Relaxed structures from a DFT study of Ti at the coincidence interface of Ru(0001) with Al-terminated α-Al2O3(0001)

They can include metastable forms and reference structures, such as a clean host or a free molecule. Learned potentials proposed many of the starting structures, and made any amorphous part.

A slab (Al32O48Ru83Ti), relaxed in r2SCAN with the first 28 atoms held:
164
Lattice="8.113 4.684 0 -8.113 4.684 0 0 0 35.43" pbc="T T F"
O 1.324 0.843 13.208
O 0.068 3.117 13.208
O 2.665 3.068 13.208
O -2.732 3.185 13.208
O 5.381 3.185 13.208
O -1.392 5.41 13.208
O 6.721 5.41 13.208
O -3.989 5.459 13.208
O 1.324 5.527 13.208
O 4.124 5.459 13.208
O 0.068 7.801 13.208
O 2.665 7.752 13.208
Al -1.352 2.343 13.822
Al -5.409 4.685 13.822
Al 2.704 4.685 13.822
Al -1.352 7.027 13.822
Ru 0.008 1.559 16.278
Ru 2.703 1.57 16.278
Ru -4.049 3.901 16.278
Ru -1.353 3.912 16.278
Ru 1.346 3.899 16.278
Ru 4.064 3.901 16.278
Ru 6.76 3.912 16.278
Ru -2.711 6.241 16.278
Ru 0.008 6.243 16.278
Ru 5.402 6.241 16.278
Ru 2.703 6.254 16.278
Ru 1.346 8.583 16.278
Al 0 0.001 6.502
Al -4.056 2.343 6.502
Al 4.057 2.343 6.502
Al 0 4.685 6.502
O 2.595 1.544 6.694
O 0.039 1.667 6.694
O 1.423 3.818 6.694
O -1.462 3.885 6.694
O 6.651 3.885 6.694
O -4.018 4.009 6.694
O 4.096 4.009 6.694
O -2.633 6.16 6.694
O 2.595 6.228 6.694
O 5.48 6.16 6.694
O 0.039 6.351 6.694
O 1.423 8.502 6.694
Al -1.352 2.343 7.597
Al -5.409 4.685 7.597
Al 2.704 4.685 7.597
Al -1.352 7.027 7.597
Al 1.352 2.343 7.855
Al -2.704 4.685 7.855
Al 5.409 4.685 7.855
Al 1.352 7.027 7.855
O -1.35 0.883 8.861
O -2.617 3.071 8.861
O -0.089 3.074 8.861
O -5.407 3.225 8.861
O 2.706 3.225 8.861
O -6.673 5.413 8.861
O -4.145 5.416 8.861
O 1.44 5.413 8.861
O 3.968 5.416 8.861
O -1.35 5.567 8.861
O -2.617 7.755 8.861
O -0.089 7.758 8.861
Al 0 0.001 9.743
Al -4.056 2.343 9.743
Al 4.057 2.343 9.743
Al 0 4.685 9.743
Al -1.352 2.343 10.196
Al -5.409 4.685 10.196
Al 2.704 4.685 10.196
Al -1.352 7.027 10.196
O 0.01 1.455 11.06
O 2.792 1.625 11.06
O -4.046 3.797 11.06
O 4.067 3.797 11.06
O 1.254 3.949 11.06
O -1.264 3.967 11.06
O 6.849 3.967 11.06
O 0.01 6.139 11.06
O -2.802 6.291 11.06
O 2.792 6.309 11.06
O 5.311 6.291 11.06
O 1.254 8.633 11.06
Al 1.352 2.343 12.045
Al -2.704 4.685 12.045
Al 5.409 4.684 12.045
Al 1.353 7.027 12.045
Al 0 0.001 12.317
Al -4.057 2.343 12.317
Al 4.057 2.343 12.317
Al 0 4.684 12.317
Ru 0 0.001 18.337
Ru -4.055 2.342 18.331
Ru -1.353 2.341 18.303
Ru 1.353 2.342 18.332
Ru 4.055 2.342 18.33
Ru -5.41 4.686 18.303
Ru -2.704 4.685 18.337
Ru 0 4.686 18.331
Ru 2.704 4.684 18.309
Ru 5.409 4.686 18.331
Ru -1.351 7.026 18.303
Ru 1.351 7.027 18.331
Ru -0.001 1.561 20.465
Ru 2.701 1.561 20.469
Ru -4.057 3.902 20.459
Ru -1.354 3.904 20.459
Ru 1.349 3.903 20.459
Ru 4.055 3.902 20.459
Ru 6.759 3.904 20.465
Ru -2.707 6.244 20.459
Ru -0.001 6.246 20.469
Ru 2.704 6.246 20.459
Ru 5.408 6.244 20.469
Ru 1.35 8.586 20.465
Ru -1.359 2.344 22.593
Ru 1.354 2.345 22.597
Ru 4.055 2.342 22.602
Ru -5.407 4.686 22.594
Ru -2.707 4.683 22.601
Ru -0.002 4.683 22.602
Ru 2.702 4.683 22.598
Ru 5.4 4.686 22.597
Ru 8.111 4.683 22.629
Ru -1.355 7.019 22.593
Ru 1.35 7.02 22.597
Ru 4.054 7.025 22.602
Ru -0.002 1.566 24.72
Ru 2.699 1.558 24.743
Ru -4.06 3.901 24.741
Ru -1.353 3.902 24.742
Ru 1.348 3.902 24.742
Ru 4.055 3.901 24.742
Ru 6.753 3.9 24.718
Ru -2.707 6.247 24.742
Ru -0.002 6.249 24.743
Ru 2.703 6.246 24.742
Ru 5.411 6.243 24.743
Ru 1.354 8.584 24.72
Ru -4.058 2.342 26.88
Ru -1.368 2.346 26.883
Ru 1.366 2.345 26.884
Ru 4.055 2.342 26.881
Ru -5.399 4.695 26.882
Ru -2.706 4.684 26.887
Ru -0.001 4.684 26.88
Ru 2.703 4.684 26.885
Ru 5.397 4.695 26.883
Ti 8.111 4.684 26.945
Ru -1.349 7.012 26.881
Ru 1.346 7.012 26.885
Ru -0.001 1.573 28.939
Ru 2.704 1.562 28.922
Ru -4.055 3.904 28.925
Ru -1.354 3.904 28.925
Ru 1.353 3.905 28.925
Ru 4.054 3.905 28.925
Ru 6.751 3.899 28.938
Ru -2.705 6.244 28.925
Ru -0.002 6.244 28.922
Ru 2.703 6.245 28.925
Ru 5.406 6.246 28.922
Ru 1.36 8.581 28.939
